Relaxed structures from a DFT study of interstitial F at the 1/2⟨111⟩ screw dislocation in Nb (Im-3m)

They can include metastable forms and reference structures, such as a clean host or a free molecule. Learned potentials proposed many of the starting structures, and made any amorphous part.

The defect in the dipole's cell (FNb405), relaxed in PBEsol with the first 207 atoms held:
406
Lattice="20.0833 -20.8592 1.4861 20.0833 20.8592 -1.4861 0 0 8.5031" pbc="T T T"
Nb 20.99 17.399 -1.175
Nb 15.645 8.146 -0.403
Nb 23.69 12.772 -0.394
Nb 19.711 10.424 -0.332
Nb 19.703 15.042 -0.294
Nb 15.62 3.591 -0.241
Nb 6.013 5.881 -0.106
Nb 19.572 19.676 -0.13
Nb 15.473 -1.025 0.122
Nb 10.142 3.651 0.221
Nb 10.147 8.156 0.206
Nb 4.822 -1.022 0.353
Nb 26.31 12.783 0.428
Nb 14.277 5.873 0.534
Nb 14.278 10.423 0.451
Nb 11.457 -8.085 0.644
Nb 11.462 -3.385 0.558
Nb 18.362 8.129 0.621
Nb 22.372 10.425 0.586
Nb 18.365 12.718 0.604
Nb 22.359 15.099 0.624
Nb 8.775 1.329 0.714
Nb 4.669 3.598 0.686
Nb 7.535 -5.726 0.917
Nb 14.212 1.311 0.86
Nb 8.76 5.883 1.038
Nb 18.024 -5.757 1.225
Nb 3.562 -3.392 1.203
Nb 7.447 -1.036 1.178
Nb 18.022 -15.104 1.255
Nb 22.016 -12.722 1.275
Nb 18.009 -10.43 1.293
Nb 14.088 -3.372 1.294
Nb 12.903 8.155 1.34
Nb 14.072 -8.076 1.438
Nb 3.401 1.272 1.47
Nb 12.898 3.611 1.486
Nb 17.011 10.423 1.508
Nb 24.991 15.132 1.475
Nb 17.003 5.857 1.586
Nb 21.047 12.747 1.558
Nb 10.148 -5.739 1.67
Nb 10.145 -1.034 1.655
Nb 20.99 17.399 1.659
Nb 7.389 3.617 1.793
Nb 20.809 -19.681 2.008
Nb 6.207 -3.37 2.03
Nb 16.736 -3.391 2.119
Nb 12.847 -1.041 2.131
Nb 20.678 -15.047 2.173
Nb 20.67 -10.429 2.211
Nb 11.53 5.879 2.225
Nb 16.691 -12.777 2.273
Nb 24.733 -12.705 2.3
Nb 16.692 -8.084 2.259
Nb 2.158 -1.094 2.29
Nb 12.761 -5.727 2.421
Nb 6.077 1.315 2.434
Nb 15.645 8.146 2.431
Nb 23.69 12.772 2.44
Nb 12.764 -10.432 2.472
Nb 19.711 10.424 2.502
Nb 19.703 15.042 2.541
Nb 11.511 1.324 2.578
Nb 15.62 3.591 2.593
Nb 8.84 -8.084 2.707
Nb 6.013 5.881 2.729
Nb 19.572 19.676 2.705
Nb 8.831 -3.384 2.768
Nb 15.473 -1.025 2.956
Nb 10.147 8.156 3.04
Nb 19.392 -17.403 3.054
Nb 19.336 -8.107 3.14
Nb 10.142 3.651 3.055
Nb 23.371 -14.994 3.162
Nb 19.334 -12.752 3.156
Nb 15.388 -5.726 3.211
Nb 4.822 -1.022 3.187
Nb 15.38 -10.431 3.275
Nb 14.278 10.423 3.285
Nb 26.31 12.783 3.262
Nb 27.473 -12.699 3.39
Nb 11.462 -3.385 3.392
Nb 14.277 5.873 3.369
Nb 22.372 10.425 3.42
Nb 18.365 12.718 3.439
Nb 11.457 -8.085 3.478
Nb 8.775 1.329 3.548
Nb 4.669 3.598 3.52
Nb 18.362 8.129 3.456
Nb 22.359 15.099 3.459
Nb 14.212 1.311 3.694
Nb 7.535 -5.726 3.752
Nb 8.76 5.883 3.872
Nb 22.059 -17.322 4
Nb 3.562 -3.392 4.038
Nb 7.447 -1.036 4.012
Nb 18.022 -15.104 4.089
Nb 22.016 -12.722 4.109
Nb 18.009 -10.43 4.128
Nb 18.024 -5.757 4.059
Nb 14.088 -3.372 4.128
Nb 12.903 8.155 4.175
Nb 14.072 -8.076 4.272
Nb 3.401 1.272 4.305
Nb 12.898 3.611 4.321
Nb 17.011 10.423 4.342
Nb 24.991 15.132 4.309
Nb 17.003 5.857 4.421
Nb 21.047 12.747 4.392
Nb 10.148 -5.739 4.504
Nb 10.145 -1.034 4.489
Nb 20.99 17.399 4.494
Nb 7.389 3.617 4.627
Nb 20.809 -19.681 4.843
Nb 6.207 -3.37 4.864
Nb 20.678 -15.047 5.007
Nb 20.67 -10.429 5.046
Nb 16.736 -3.391 4.953
Nb 12.847 -1.041 4.966
Nb 16.691 -12.777 5.107
Nb 24.733 -12.705 5.135
Nb 16.692 -8.084 5.093
Nb 2.158 -1.094 5.124
Nb 11.53 5.879 5.059
Nb 12.764 -10.432 5.306
Nb 12.761 -5.727 5.255
Nb 6.077 1.315 5.268
Nb 15.645 8.146 5.265
Nb 19.711 10.424 5.336
Nb 23.69 12.772 5.275
Nb 11.511 1.324 5.412
Nb 15.62 3.591 5.428
Nb 19.703 15.042 5.375
Nb 8.84 -8.084 5.541
Nb 19.572 19.676 5.539
Nb 8.831 -3.384 5.602
Nb 6.013 5.881 5.563
Nb 15.473 -1.025 5.79
Nb 19.392 -17.404 5.888
Nb 10.142 3.651 5.89
Nb 10.147 8.156 5.874
Nb 23.371 -14.994 5.996
Nb 19.334 -12.752 5.99
Nb 19.336 -8.107 5.975
Nb 15.388 -5.726 6.045
Nb 4.822 -1.022 6.022
Nb 15.38 -10.431 6.11
Nb 14.278 10.423 6.12
Nb 26.31 12.783 6.096
Nb 27.473 -12.699 6.225
Nb 11.462 -3.385 6.226
Nb 14.277 5.873 6.203
Nb 11.457 -8.085 6.313
Nb 18.362 8.129 6.29
Nb 22.372 10.425 6.254
Nb 18.365 12.718 6.273
Nb 22.359 15.099 6.293
Nb 8.775 1.329 6.382
Nb 4.669 3.598 6.355
Nb 14.212 1.311 6.529
Nb 7.535 -5.726 6.586
Nb 8.76 5.883 6.706
Nb 22.059 -17.322 6.834
Nb 7.447 -1.036 6.847
Nb 18.022 -15.104 6.923
Nb 22.016 -12.722 6.943
Nb 18.024 -5.757 6.894
Nb 3.562 -3.392 6.872
Nb 18.009 -10.43 6.962
Nb 14.088 -3.372 6.962
Nb 12.903 8.155 7.009
Nb 14.072 -8.075 7.106
Nb 3.401 1.272 7.139
Nb 24.991 15.132 7.143
Nb 12.898 3.611 7.155
Nb 17.011 10.423 7.177
Nb 21.047 12.747 7.226
Nb 10.148 -5.739 7.339
Nb 10.145 -1.034 7.324
Nb 17.003 5.857 7.255
Nb 7.389 3.617 7.461
Nb 20.809 -19.681 7.677
Nb 6.207 -3.37 7.699
Nb 20.678 -15.047 7.841
Nb 16.736 -3.391 7.787
Nb 12.847 -1.041 7.8
Nb 16.691 -12.777 7.942
Nb 20.67 -10.429 7.88
Nb 16.692 -8.084 7.927
Nb 11.53 5.879 7.894
Nb 24.733 -12.705 7.969
Nb 2.158 -1.094 7.958
Nb 12.764 -10.432 8.14
Nb 12.761 -5.727 8.089
Nb 6.077 1.315 8.103
Nb 11.511 1.324 8.247
Nb 8.84 -8.084 8.375
Nb 8.831 -3.384 8.437
Nb 19.392 -17.403 8.723
Nb 23.371 -14.994 8.831
Nb 19.334 -12.752 8.824
Nb 19.336 -8.107 8.809
Nb 15.38 -10.431 8.944
Nb 15.388 -5.726 8.88
Nb 27.473 -12.699 9.059
Nb 22.059 -17.322 9.669
Nb 11.528 10.421 -0.65
Nb 27.62 10.435 -0.594
Nb 23.684 8.091 -0.387
Nb 15.653 12.698 -0.417
Nb 19.693 5.81 -0.265
Nb 19.563 1.175 -0.067
Nb 34.179 3.371 -0.149
Nb 30.262 1.03 0.192
Nb 30.229 5.734 0.199
Nb 27.496 -3.664 0.446
Nb 36.982 -1.273 0.411
Nb 26.309 8.088 0.432
Nb 26.254 3.425 0.57
Nb 22.343 5.766 0.643
Nb 32.934 1.031 0.711
Nb 36.822 3.388 0.674
Nb 18.326 17.319 0.713
Nb 18.311 3.532 0.765
Nb 31.64 -5.913 0.863
Nb 22.231 1.091 0.856
Nb 26.168 -1.319 1.048
Nb 18.138 -1.096 1.018
Nb 32.847 5.724 0.959
Nb 22.058 -3.536 1.117
Nb 35.725 -3.605 1.196
Nb 31.638 -1.35 1.198
Nb 28.928 8.088 1.228
Nb 22.017 -8.133 1.258
Nb 28.903 3.392 1.285
Nb 12.918 12.683 1.332
Nb 26.099 -10.43 1.427
Nb 26.108 -5.888 1.354
Nb 25.002 10.433 1.432
Nb 14.072 -12.787 1.451
Nb 35.559 1.019 1.528
Nb 24.985 5.743 1.484
Nb 21.039 8.108 1.567
Nb 17.018 14.987 1.553
Nb 10.153 -10.431 1.682
Nb 30.239 -8.181 1.686
Nb 30.27 -3.693 1.682
Nb 24.89 1.048 1.731
Nb 20.974 3.458 1.7
Nb 16.889 1.266 1.823
Nb 20.81 -1.185 1.946
Nb 31.554 3.384 1.932
Nb 34.385 -5.894 1.994
Nb 31.544 8.078 2.006
Nb 20.682 -5.813 2.141
Nb 24.758 -3.591 2.133
Nb 11.529 10.419 2.185
Nb 27.619 10.436 2.24
Nb 24.73 -8.152 2.283
Nb 28.906 -1.399 2.289
Nb 34.311 -1.322 2.289
Nb 27.619 5.755 2.277
Nb 38.225 1.089 2.424
Nb 23.684 8.093 2.444
Nb 15.652 12.698 2.419
Nb 28.854 -10.439 2.538
Nb 28.858 -5.915 2.505
Nb 27.513 1.078 2.51
Nb 23.618 3.407 2.577
Nb 19.692 5.811 2.569
Nb 34.181 3.368 2.68
Nb 19.564 1.175 2.766
Nb 33.021 -3.633 2.933
Nb 23.487 -1.269 2.885
Nb 19.391 -3.458 3.008
Nb 30.255 1.034 2.997
Nb 30.226 5.735 3.031
Nb 23.377 -5.858 3.126
Nb 15.392 -15.134 3.238
Nb 23.367 -10.428 3.205
Nb 36.983 -1.274 3.244
Nb 27.491 -3.644 3.268
Nb 26.309 8.091 3.267
Nb 27.474 -8.174 3.377
Nb 26.261 3.422 3.389
Nb 32.934 1.033 3.542
Nb 36.824 3.389 3.508
Nb 22.343 5.767 3.477
Nb 18.327 17.318 3.548
Nb 18.311 3.531 3.599
Nb 31.637 -5.907 3.692
Nb 22.231 1.095 3.686
Nb 32.847 5.72 3.796
Nb 22.062 -3.542 3.95
Nb 26.161 -1.308 3.859
Nb 18.138 -1.094 3.852
Nb 35.727 -3.605 4.033
Nb 31.613 -1.349 4.023
Nb 22.017 -8.133 4.091
Nb 28.918 3.42 4.107
Nb 28.927 8.086 4.067
Nb 26.102 -5.886 4.187
Nb 12.916 12.684 4.163
Nb 14.071 -12.787 4.284
Nb 26.098 -10.431 4.261
Nb 24.98 5.752 4.319
Nb 25.002 10.432 4.267
Nb 35.565 1.021 4.359
Nb 21.04 8.106 4.401
Nb 17.017 14.987 4.388
Nb 10.152 -10.431 4.517
Nb 30.237 -8.179 4.518
Nb 30.267 -3.711 4.495
Nb 20.975 3.458 4.534
Nb 24.879 1.057 4.56
Nb 16.889 1.266 4.657
Nb 34.383 -5.892 4.828
Nb 20.811 -1.187 4.78
Nb 31.567 3.39 4.761
Nb 31.543 8.078 4.839
Nb 20.679 -5.815 4.976
Nb 24.762 -3.589 4.967
Nb 28.925 -1.422 5.007
Nb 11.529 10.42 5.018
Nb 24.73 -8.154 5.117
Nb 34.312 -1.321 5.124
Nb 27.617 5.745 5.118
Nb 27.619 10.435 5.075
Nb 27.5 1.203 5.195
Nb 28.854 -5.92 5.339
Nb 38.225 1.09 5.26
Nb 23.686 8.09 5.281
Nb 15.653 12.696 5.251
Nb 28.854 -10.437 5.371
Nb 23.627 3.408 5.415
Nb 19.692 5.811 5.404
Nb 34.185 3.373 5.516
Nb 19.564 1.176 5.601
Nb 23.467 -1.272 5.719
Nb 33.015 -3.63 5.765
Nb 19.392 -3.46 5.843
Nb 30.345 1.087 5.775
Nb 30.232 5.735 5.876
Nb 23.367 -10.428 6.04
Nb 23.373 -5.861 5.958
Nb 15.394 -15.133 6.073
Nb 27.493 -3.664 6.091
Nb 36.983 -1.274 6.08
Nb 26.313 8.089 6.103
Nb 27.474 -8.175 6.213
Nb 26.268 3.413 6.234
Nb 36.824 3.389 6.344
Nb 22.343 5.766 6.311
Nb 32.946 1.037 6.377
Nb 18.311 3.532 6.433
Nb 18.326 17.318 6.382
Nb 31.636 -5.909 6.534
Nb 22.231 1.094 6.525
Nb 32.85 5.725 6.632
Nb 26.106 -1.353 6.709
Nb 18.137 -1.094 6.685
F 27.996 -0.292 6.668
Nb 22.054 -3.542 6.785
Nb 22.018 -8.133 6.928
Nb 35.727 -3.606 6.866
Nb 31.617 -1.333 6.86
Nb 28.928 8.09 6.899
Nb 26.103 -5.888 7.018
Nb 28.92 3.373 6.965
Nb 12.915 12.688 6.998
Nb 14.072 -12.787 7.118
Nb 26.098 -10.431 7.097
Nb 24.985 5.745 7.147
Nb 25.001 10.433 7.102
Nb 35.56 1.022 7.196
Nb 21.04 8.108 7.237
Nb 17.017 14.987 7.221
Nb 10.153 -10.431 7.35
Nb 30.275 -3.705 7.339
Nb 30.238 -8.18 7.353
Nb 24.873 1.055 7.406
Nb 20.975 3.458 7.367
Nb 16.889 1.267 7.492
Nb 20.806 -1.184 7.617
Nb 31.553 3.386 7.609
Nb 34.385 -5.892 7.662
Nb 31.542 8.079 7.673
Nb 20.681 -5.812 7.809
Nb 24.749 -3.605 7.804
Nb 27.62 5.744 7.946
Nb 24.732 -8.151 7.952
Nb 34.307 -1.322 7.952
Nb 28.994 -1.524 8.122
Nb 38.226 1.09 8.094
Nb 28.854 -10.438 8.207
Nb 28.86 -5.916 8.173
Nb 23.618 3.408 8.247
Nb 27.492 1.105 8.285
Nb 33.014 -3.635 8.6
Nb 23.489 -1.27 8.553
Nb 19.389 -3.459 8.677
Nb 23.377 -5.854 8.795
Nb 15.393 -15.133 8.908
Nb 23.368 -10.427 8.873
Nb 27.476 -8.174 9.047

The defect in the dipole's cell (FNb405), relaxed in PBEsol with the first 207 atoms held:
406
Lattice="20.0833 -20.8592 1.4861 20.0833 20.8592 -1.4861 0 0 8.5031" pbc="T T T"
Nb 20.99 17.399 -1.175
Nb 15.645 8.146 -0.403
Nb 23.69 12.772 -0.394
Nb 19.699 5.807 -0.261
Nb 19.711 10.424 -0.332
Nb 19.703 15.042 -0.294
Nb 15.62 3.591 -0.241
Nb 6.013 5.881 -0.106
Nb 15.473 -1.025 0.122
Nb 10.142 3.651 0.221
Nb 10.147 8.156 0.206
Nb 4.822 -1.022 0.353
Nb 26.31 12.783 0.428
Nb 14.277 5.873 0.534
Nb 11.457 -8.085 0.644
Nb 11.462 -3.385 0.558
Nb 18.362 8.129 0.621
Nb 22.372 10.425 0.586
Nb 18.365 12.718 0.604
Nb 22.359 15.099 0.624
Nb 8.775 1.329 0.714
Nb 4.669 3.598 0.686
Nb 18.316 3.533 0.764
Nb 7.535 -5.726 0.917
Nb 14.212 1.311 0.86
Nb 18.139 -1.093 1.017
Nb 8.76 5.883 1.038
Nb 18.024 -5.757 1.225
Nb 3.562 -3.392 1.203
Nb 7.447 -1.036 1.178
Nb 22.016 -12.722 1.275
Nb 18.009 -10.43 1.293
Nb 14.088 -3.372 1.294
Nb 12.903 8.155 1.34
Nb 14.072 -8.076 1.438
Nb 25.001 10.426 1.438
Nb 3.401 1.272 1.47
Nb 12.898 3.611 1.486
Nb 17.011 10.423 1.508
Nb 24.991 15.132 1.475
Nb 17.003 5.857 1.586
Nb 21.045 8.102 1.573
Nb 21.047 12.747 1.558
Nb 10.148 -5.739 1.67
Nb 10.145 -1.034 1.655
Nb 20.99 17.399 1.659
Nb 16.892 1.268 1.823
Nb 7.389 3.617 1.793
Nb 6.207 -3.37 2.03
Nb 16.736 -3.391 2.119
Nb 12.847 -1.041 2.131
Nb 20.678 -15.047 2.173
Nb 20.67 -10.429 2.211
Nb 11.53 5.879 2.225
Nb 24.733 -12.705 2.3
Nb 16.692 -8.084 2.259
Nb 2.158 -1.094 2.29
Nb 12.761 -5.727 2.421
Nb 6.077 1.315 2.434
Nb 15.645 8.146 2.431
Nb 23.69 12.772 2.44
Nb 19.711 10.424 2.502
Nb 19.703 15.042 2.541
Nb 11.511 1.324 2.578
Nb 15.62 3.591 2.593
Nb 19.699 5.807 2.573
Nb 8.84 -8.084 2.707
Nb 6.013 5.881 2.729
Nb 8.831 -3.384 2.768
Nb 15.473 -1.025 2.956
Nb 10.147 8.156 3.04
Nb 19.336 -8.107 3.14
Nb 10.142 3.651 3.055
Nb 23.371 -14.994 3.162
Nb 19.334 -12.752 3.156
Nb 23.37 -10.428 3.205
Nb 15.388 -5.726 3.211
Nb 4.822 -1.022 3.187
Nb 15.38 -10.431 3.275
Nb 26.31 12.783 3.262
Nb 27.473 -12.699 3.39
Nb 11.462 -3.385 3.392
Nb 14.277 5.873 3.369
Nb 22.372 10.425 3.42
Nb 18.365 12.718 3.439
Nb 11.457 -8.085 3.478
Nb 8.775 1.329 3.548
Nb 4.669 3.598 3.52
Nb 18.362 8.129 3.456
Nb 22.359 15.099 3.459
Nb 18.316 3.533 3.599
Nb 14.212 1.311 3.694
Nb 7.535 -5.726 3.752
Nb 18.139 -1.093 3.851
Nb 8.76 5.883 3.872
Nb 22.059 -17.322 4
Nb 3.562 -3.392 4.038
Nb 7.447 -1.036 4.012
Nb 22.016 -12.722 4.109
Nb 18.009 -10.43 4.128
Nb 18.024 -5.757 4.059
Nb 14.088 -3.372 4.128
Nb 12.903 8.155 4.175
Nb 14.072 -8.076 4.272
Nb 3.401 1.272 4.305
Nb 12.898 3.611 4.321
Nb 17.011 10.423 4.342
Nb 25.001 10.426 4.272
Nb 24.991 15.132 4.309
Nb 17.003 5.857 4.421
Nb 21.044 8.102 4.407
Nb 21.047 12.747 4.392
Nb 10.148 -5.739 4.504
Nb 10.145 -1.034 4.489
Nb 20.99 17.399 4.494
Nb 7.389 3.617 4.627
Nb 16.892 1.268 4.657
Nb 6.207 -3.37 4.864
Nb 20.678 -15.047 5.007
Nb 20.67 -10.429 5.046
Nb 16.736 -3.391 4.953
Nb 12.847 -1.041 4.966
Nb 24.733 -12.705 5.135
Nb 16.692 -8.084 5.093
Nb 2.158 -1.094 5.124
Nb 11.53 5.879 5.059
Nb 12.761 -5.727 5.255
Nb 6.077 1.315 5.268
Nb 15.645 8.146 5.265
Nb 19.711 10.424 5.336
Nb 23.69 12.772 5.275
Nb 11.511 1.324 5.412
Nb 15.62 3.591 5.428
Nb 19.699 5.807 5.407
Nb 19.703 15.042 5.375
Nb 8.84 -8.084 5.541
Nb 8.831 -3.384 5.602
Nb 6.013 5.881 5.563
Nb 15.473 -1.025 5.79
Nb 10.142 3.651 5.89
Nb 10.147 8.156 5.874
Nb 23.371 -14.994 5.996
Nb 19.334 -12.752 5.99
Nb 23.37 -10.427 6.039
Nb 19.336 -8.107 5.975
Nb 15.388 -5.726 6.045
Nb 4.822 -1.022 6.022
Nb 15.38 -10.431 6.11
Nb 26.31 12.783 6.096
Nb 27.473 -12.699 6.225
Nb 11.462 -3.385 6.226
Nb 14.277 5.873 6.203
Nb 11.457 -8.085 6.313
Nb 18.362 8.129 6.29
Nb 22.372 10.425 6.254
Nb 18.365 12.718 6.273
Nb 22.359 15.099 6.293
Nb 8.775 1.329 6.382
Nb 18.316 3.533 6.433
Nb 4.669 3.598 6.355
Nb 14.212 1.311 6.529
Nb 7.535 -5.726 6.586
Nb 18.139 -1.093 6.686
Nb 8.76 5.883 6.706
Nb 22.059 -17.322 6.834
Nb 7.447 -1.036 6.847
Nb 22.016 -12.722 6.943
Nb 18.024 -5.757 6.894
Nb 3.562 -3.392 6.872
Nb 18.009 -10.43 6.962
Nb 14.088 -3.372 6.962
Nb 12.903 8.155 7.009
Nb 14.072 -8.075 7.106
Nb 3.401 1.272 7.139
Nb 25.001 10.426 7.107
Nb 24.991 15.132 7.143
Nb 12.898 3.611 7.155
Nb 21.045 8.102 7.242
Nb 17.011 10.423 7.177
Nb 21.047 12.747 7.226
Nb 10.148 -5.739 7.339
Nb 10.145 -1.034 7.324
Nb 17.003 5.857 7.255
Nb 16.892 1.268 7.491
Nb 7.389 3.617 7.461
Nb 6.207 -3.37 7.699
Nb 20.678 -15.047 7.841
Nb 16.736 -3.391 7.787
Nb 12.847 -1.041 7.8
Nb 20.67 -10.429 7.88
Nb 16.692 -8.084 7.927
Nb 11.53 5.879 7.894
Nb 24.733 -12.705 7.969
Nb 2.158 -1.094 7.958
Nb 12.761 -5.727 8.089
Nb 6.077 1.315 8.103
Nb 11.511 1.324 8.247
Nb 8.84 -8.084 8.375
Nb 8.831 -3.384 8.437
Nb 23.371 -14.994 8.831
Nb 19.334 -12.752 8.824
Nb 19.336 -8.107 8.809
Nb 15.38 -10.431 8.944
Nb 23.37 -10.427 8.874
Nb 15.388 -5.726 8.88
Nb 27.473 -12.699 9.059
Nb 22.059 -17.322 9.669
Nb 11.537 10.415 -0.625
Nb 27.618 10.435 -0.609
Nb 23.686 8.089 -0.404
Nb 15.656 12.694 -0.398
Nb 34.192 3.361 -0.214
Nb 19.568 1.175 -0.074
Nb 19.575 19.677 -0.125
Nb 30.299 1.174 0.018
Nb 28.847 -1.445 0.144
Nb 30.225 5.733 0.106
Nb 36.978 -1.267 0.417
Nb 26.308 8.087 0.402
Nb 26.26 3.407 0.457
Nb 14.287 10.414 0.467
Nb 27.488 -8.172 0.61
Nb 32.923 1.016 0.638
Nb 36.831 3.391 0.649
Nb 22.351 5.765 0.623
Nb 27.489 -3.704 0.659
Nb 18.319 17.322 0.722
Nb 22.237 1.084 0.837
Nb 32.856 5.723 0.898
Nb 31.642 -5.913 0.966
Nb 22.047 -3.542 1.149
Nb 28.909 3.413 1.111
Nb 18.025 -15.101 1.241
Nb 35.715 -3.607 1.235
Nb 26.168 -1.324 1.153
Nb 28.925 8.085 1.175
Nb 22.02 -8.131 1.271
Nb 31.623 -1.338 1.32
Nb 14.07 -12.79 1.422
Nb 26.105 -10.43 1.448
Nb 24.99 5.741 1.429
Nb 12.923 12.68 1.379
Nb 26.105 -5.885 1.457
Nb 35.57 1.027 1.508
Nb 17.014 14.989 1.572
Nb 10.151 -10.432 1.661
Nb 24.873 1.064 1.664
Nb 20.985 3.453 1.685
Nb 30.253 -8.185 1.755
Nb 31.564 3.397 1.822
Nb 30.271 -3.663 1.887
Nb 20.812 -19.681 2.006
Nb 34.38 -5.902 2.044
Nb 20.805 -1.193 1.951
Nb 31.54 8.076 1.966
Nb 20.676 -5.816 2.159
Nb 24.743 -3.593 2.234
Nb 27.55 1.042 2.214
Nb 27.616 5.741 2.195
Nb 11.537 10.416 2.21
Nb 27.618 10.436 2.225
Nb 16.691 -12.777 2.263
Nb 24.733 -8.155 2.324
Nb 34.3 -1.326 2.3
Nb 38.229 1.089 2.416
Nb 23.686 8.089 2.43
Nb 15.656 12.693 2.436
Nb 12.764 -10.436 2.458
Nb 23.64 3.407 2.527
Nb 28.859 -10.439 2.567
Nb 28.882 -5.918 2.641
Nb 34.202 3.36 2.624
Nb 30.294 1.065 2.709
Nb 19.575 19.675 2.709
Nb 19.568 1.175 2.762
Nb 28.879 -1.411 2.859
Nb 23.476 -1.271 2.896
Nb 30.222 5.742 2.947
Nb 19.397 -17.404 3.046
Nb 33.01 -3.633 3.035
Nb 19.383 -3.462 3.015
Nb 15.397 -15.136 3.207
Nb 23.371 -5.854 3.173
Nb 36.98 -1.267 3.25
Nb 26.306 8.087 3.236
Nb 26.272 3.4 3.286
Nb 14.286 10.415 3.302
Nb 27.486 -8.172 3.442
Nb 27.49 -3.68 3.474
Nb 32.918 1.01 3.468
Nb 36.834 3.391 3.482
Nb 22.352 5.764 3.458
Nb 18.321 17.321 3.556
Nb 22.243 1.082 3.669
Nb 32.851 5.715 3.734
Nb 31.637 -5.913 3.8
Nb 28.921 3.39 3.934
Nb 22.049 -3.542 3.987
Nb 26.15 -1.324 3.978
Nb 28.924 8.087 4.013
Nb 18.026 -15.101 4.075
Nb 22.019 -8.13 4.106
Nb 35.718 -3.601 4.067
Nb 31.618 -1.345 4.13
Nb 12.921 12.682 4.213
Nb 14.072 -12.788 4.259
Nb 26.106 -10.428 4.283
Nb 26.103 -5.89 4.286
Nb 35.572 1.024 4.337
Nb 24.99 5.745 4.267
Nb 17.014 14.99 4.408
Nb 10.151 -10.432 4.496
Nb 24.875 1.062 4.493
Nb 20.987 3.453 4.519
Nb 30.25 -8.184 4.588
Nb 31.576 3.407 4.642
Nb 30.266 -3.678 4.711
Nb 20.813 -19.682 4.841
Nb 20.807 -1.192 4.785
Nb 31.54 8.074 4.801
Nb 34.38 -5.899 4.878
Nb 20.676 -5.816 4.994
Nb 27.544 1.041 5.019
Nb 27.613 5.741 5.027
Nb 11.537 10.415 5.043
Nb 16.692 -12.775 5.098
Nb 24.75 -3.596 5.07
Nb 34.299 -1.326 5.134
Nb 27.618 10.436 5.059
Nb 24.735 -8.149 5.161
Nb 12.764 -10.434 5.293
Nb 38.23 1.09 5.25
Nb 23.685 8.09 5.264
Nb 15.656 12.694 5.269
Nb 28.86 -10.438 5.402
Nb 30.325 1.104 5.43
Nb 23.642 3.41 5.357
Nb 28.878 -5.918 5.477
Nb 28.802 -1.522 5.539
Nb 34.205 3.363 5.457
Nb 19.574 19.676 5.544
Nb 19.567 1.175 5.595
Nb 23.48 -1.27 5.736
Nb 19.383 -3.462 5.848
Nb 30.223 5.733 5.782
Nb 19.397 -17.404 5.881
Nb 33.019 -3.646 5.868
Nb 15.398 -15.136 6.041
Nb 23.37 -5.851 6.008
Nb 36.984 -1.266 6.083
Nb 26.275 3.403 6.113
Nb 26.307 8.089 6.071
Nb 14.287 10.414 6.135
Nb 27.487 -8.173 6.278
Nb 27.487 -3.69 6.317
Nb 32.936 1.018 6.296
Nb 36.832 3.391 6.319
Nb 22.351 5.765 6.291
Nb 18.317 17.321 6.39
Nb 22.242 1.085 6.504
Nb 31.642 -5.914 6.638
Nb 32.852 5.718 6.574
Nb 22.047 -3.543 6.82
Nb 26.171 -1.309 6.818
Nb 28.907 3.371 6.757
Nb 28.925 8.088 6.847
Nb 18.025 -15.102 6.91
Nb 22.02 -8.132 6.941
Nb 35.722 -3.606 6.902
Nb 31.678 -1.383 6.971
F 29.8 -0.302 7.019
Nb 12.923 12.678 7.048
Nb 14.072 -12.789 7.09
Nb 26.104 -10.429 7.118
Nb 26.106 -5.888 7.117
Nb 24.988 5.746 7.096
Nb 35.57 1.026 7.171
Nb 17.016 14.987 7.241
Nb 10.15 -10.433 7.33
Nb 24.862 1.068 7.331
Nb 30.253 -8.187 7.421
Nb 20.985 3.454 7.353
Nb 31.556 3.388 7.484
Nb 30.269 -3.684 7.567
Nb 20.805 -1.193 7.618
Nb 31.537 8.075 7.634
Nb 20.812 -19.681 7.675
Nb 34.384 -5.905 7.715
Nb 20.676 -5.816 7.828
Nb 16.692 -12.775 7.932
Nb 24.749 -3.592 7.904
Nb 27.459 1.097 7.938
Nb 27.611 5.741 7.854
Nb 24.734 -8.154 7.997
Nb 34.317 -1.329 7.969
Nb 12.765 -10.434 8.126
Nb 38.228 1.091 8.086
Nb 28.86 -10.438 8.237
Nb 23.637 3.413 8.193
Nb 28.886 -5.926 8.309
Nb 23.473 -1.269 8.563
Nb 19.397 -17.404 8.716
Nb 33.006 -3.632 8.706
Nb 19.382 -3.462 8.683
Nb 23.372 -5.852 8.841
Nb 15.398 -15.136 8.876
